Relaxed structures: Im-3m Cr(100) on I4/mcm Ta2B(211)

8 cells of Cr(100) on 2 of Ta2B(211), with [01-1] along [11-3]; the film is strained by +1.9% and +0.0% in the plane and −1.0% along its normal. The learned potential PET-MAD placed the film on the substrate, for up to three pairs of terminations. DFT then relaxed up to 6 Å on each side of the interface, with the rest of the substrate held and the rest of the film rigid, and the same atoms of each slab alone.

The interface (B24Cr64Ta48), relaxed in r2SCAN+rVV10:
136
Lattice="3.7326 7.4747 0 -5.7634 7.4747 0 0 0 38.4" pbc="T T F"
B 0.86 3.3 7.21
B -0.155 10.775 7.21
Ta -1.471 7.02 7.304
Ta 3.277 7.02 7.304
Ta -1.547 3.808 7.392
Ta -2.562 11.283 7.392
Ta -3.717 8.738 7.556
Ta 1.031 8.738 7.556
Ta -3.87 5.661 7.81
Ta 0.878 5.661 7.81
B -0.197 1.941 7.874
B -1.213 9.415 7.874
B -2.795 7.215 9.317
B 1.953 7.215 9.317
Ta 0.836 3.442 9.502
Ta -0.18 10.917 9.502
Ta -5.107 7.812 9.72
Ta -0.359 7.812 9.72
Ta -1.472 5.224 9.754
Ta -2.487 12.699 9.754
Ta -1.578 2.156 10.074
Ta -2.593 9.631 10.074
B -3.784 5.833 10.219
B 0.964 5.833 10.219
B -0.477 3.794 11.548
B -1.493 11.269 11.548
Ta -2.69 7.363 11.705
Ta 2.058 7.363 11.705
Ta 0.736 1.778 12.04
Ta -2.767 4.269 12.038
Ta 1.981 4.268 12.038
Ta -0.279 9.253 12.04
Ta -0.354 6.177 12.419
Ta -1.369 13.652 12.419
B -1.638 2.149 12.609
B -2.653 9.623 12.609
B -3.897 7.874 13.748
B 0.851 7.874 13.748
Ta -0.432 3.845 13.938
Ta -1.448 11.32 13.938
Ta -0.504 0.787 14.313
Ta -2.728 5.739 14.331
Ta 2.019 5.749 14.328
Ta -1.52 8.256 14.305
Ta -3.859 10.137 14.655
Ta 0.895 10.139 14.678
B -0.309 6.215 14.828
B -1.327 13.685 14.831
B -2.74 11.703 16.093
B -1.725 4.214 16.157
Ta -3.931 7.852 16.264
Ta 0.819 7.869 16.268
Ta -0.452 2.212 16.643
Ta 0.697 4.779 16.599
Ta -1.451 9.683 16.603
Ta -0.302 12.243 16.599
Ta -1.597 6.599 16.892
Ta 3.149 6.626 16.897
B -3.747 10.294 17.021
B 0.988 10.254 17.084
B -5.249 8.133 18.447
B -0.563 8.128 18.362
Ta -2.601 11.879 18.474
Ta -1.676 4.325 18.615
Ta -2.851 8.804 18.79
Ta -3.915 6.206 18.943
Ta 0.739 6.224 18.926
Ta 2.008 8.773 18.943
Ta 0.748 3.064 19.065
B -1.572 6.777 19.2
B 3.185 6.758 19.199
Ta -0.388 10.432 19.155
Cr -5.009 7.683 20.874
Cr -2.996 11.106 21.03
Cr -1.097 5.617 21.082
Cr 1.957 6.562 21.128
Cr -1.889 8.255 21.078
Cr -0.212 12.148 21.165
Cr -0.381 2.823 21.252
Cr 0.769 9.284 21.265
Cr 0.826 4.663 22.488
Cr -3.025 6.543 22.515
Cr -3.979 9.344 22.456
Cr -1.117 10.25 22.533
Cr -2.071 3.757 22.599
Cr -0.118 7.421 22.586
Cr 2.673 8.413 22.594
Cr -2.089 13.075 22.559
Cr -1.088 5.597 24.039
Cr 1.765 6.521 24.05
Cr -4.897 7.489 24.006
Cr -2.061 8.397 24.023
Cr -3.034 11.195 24.017
Cr -0.109 2.809 24.064
Cr 0.772 9.33 24.092
Cr -0.204 12.144 24.061
Cr -2.023 3.736 25.527
Cr 0.825 4.665 25.505
Cr -2.995 6.54 25.508
Cr -0.151 7.461 25.525
Cr 2.692 8.402 25.524
Cr -3.966 9.338 25.496
Cr -1.135 10.269 25.512
Cr -2.099 13.075 25.518
Cr -0.112 2.797 26.997
Cr -1.086 5.6 26.997
Cr 1.755 6.535 26.997
Cr -4.901 7.469 26.997
Cr -2.06 8.403 26.997
Cr 0.781 9.338 26.997
Cr -3.034 11.206 26.997
Cr -0.194 12.141 26.997
Cr -2.019 3.732 28.457
Cr 0.822 4.666 28.457
Cr -2.993 6.535 28.457
Cr -0.153 7.469 28.457
Cr 2.688 8.403 28.457
Cr -3.967 9.338 28.457
Cr -1.127 10.272 28.457
Cr -2.101 13.075 28.457
Cr -0.112 2.797 29.917
Cr -1.086 5.6 29.917
Cr 1.755 6.535 29.917
Cr -4.901 7.469 29.917
Cr -2.06 8.403 29.917
Cr 0.781 9.338 29.917
Cr -3.034 11.206 29.917
Cr -0.194 12.141 29.917
Cr -2.019 3.732 31.377
Cr 0.822 4.666 31.377
Cr -2.993 6.535 31.377
Cr -0.153 7.469 31.377
Cr 2.688 8.403 31.377
Cr -3.967 9.338 31.377
Cr -1.127 10.272 31.377
Cr -2.101 13.075 31.377

The strained slab of Im-3m Cr(100) alone (Cr64), relaxed in r2SCAN+rVV10:
64
Lattice="3.7326 7.4747 0 -5.7634 7.4747 0 0 0 24" pbc="T T F"
Cr 0.116 2.37 6.838
Cr -0.858 5.173 6.838
Cr 1.983 6.108 6.838
Cr -4.673 7.042 6.838
Cr -1.832 7.976 6.838
Cr 1.008 8.911 6.838
Cr -2.807 10.78 6.838
Cr 0.034 11.714 6.838
Cr -1.791 3.305 8.292
Cr 1.05 4.239 8.292
Cr -2.765 6.108 8.292
Cr 0.075 7.042 8.292
Cr 2.916 7.976 8.292
Cr -3.74 8.911 8.292
Cr -0.899 9.845 8.292
Cr -1.873 12.648 8.292
Cr 0.116 2.37 9.782
Cr -0.858 5.173 9.782
Cr 1.983 6.108 9.782
Cr -4.673 7.042 9.782
Cr -1.832 7.976 9.782
Cr 1.008 8.911 9.782
Cr -2.807 10.78 9.782
Cr 0.034 11.714 9.782
Cr -1.791 3.305 11.254
Cr 1.05 4.239 11.254
Cr -2.765 6.108 11.254
Cr 0.075 7.042 11.254
Cr 2.916 7.976 11.254
Cr -3.74 8.911 11.254
Cr -0.899 9.845 11.254
Cr -1.873 12.648 11.254
Cr 0.116 2.37 12.73
Cr -0.858 5.173 12.73
Cr 1.983 6.108 12.73
Cr -4.673 7.042 12.73
Cr -1.832 7.976 12.73
Cr 1.008 8.911 12.73
Cr -2.807 10.78 12.73
Cr 0.034 11.714 12.73
Cr -1.791 3.305 14.19
Cr 1.05 4.239 14.19
Cr -2.765 6.108 14.19
Cr 0.075 7.042 14.19
Cr 2.916 7.976 14.19
Cr -3.74 8.911 14.19
Cr -0.899 9.845 14.19
Cr -1.873 12.648 14.19
Cr 0.116 2.37 15.65
Cr -0.858 5.173 15.65
Cr 1.983 6.108 15.65
Cr -4.673 7.042 15.65
Cr -1.832 7.976 15.65
Cr 1.008 8.911 15.65
Cr -2.807 10.78 15.65
Cr 0.034 11.714 15.65
Cr -1.791 3.305 17.11
Cr 1.05 4.239 17.11
Cr -2.765 6.108 17.11
Cr 0.075 7.042 17.11
Cr 2.916 7.976 17.11
Cr -3.74 8.911 17.11
Cr -0.899 9.845 17.11
Cr -1.873 12.648 17.11
